Relaxed crystal structures

Fe5Sn (P-3m1), relaxed in r2SCAN+rVV10:
{"group": "P-3m1", "cell": {"a": 4.159, "c": 5.198}, "sites": [["Fe", "1a", 0, 0, 0], ["Fe", "2d", "1/3", "2/3", 0.1719], ["Fe", "2d", "1/3", "2/3", 0.706], ["Sn", "1b", 0, 0, 0.5]]}

Fe3Ge (Pm-3m), relaxed in r2SCAN+rVV10:
{"group": "Pm-3m", "cell": {"a": 3.65}, "sites": [["Fe", "3c", 0, 0.5, 0.5], ["Ge", "1a", 0, 0, 0]]}

Fe7Co (Im-3m), relaxed in r2SCAN+rVV10:
{"group": "Im-3m", "cell": {"a": 5.683}, "sites": [["Fe", "6b", 0, 0.5, 0.5], ["Fe", "8c", 0.25, 0.25, 0.25], ["Co", "2a", 0, 0, 0]]}

FeCo (Pm-3m), relaxed in r2SCAN+rVV10:
{"group": "Pm-3m", "cell": {"a": 2.829}, "sites": [["Fe", "1a", 0, 0, 0], ["Co", "1b", 0.5, 0.5, 0.5]]}

Co2Si (Pnma), relaxed in r2SCAN+rVV10:
{"group": "Pnma", "cell": {"a": 4.836, "b": 3.698, "c": 6.951}, "sites": [["Co", "4c", 0.0355, 0.25, 0.2215], ["Co", "4c", 0.1727, 0.25, 0.5634], ["Si", "4c", 0.2001, 0.25, 0.8963]]}
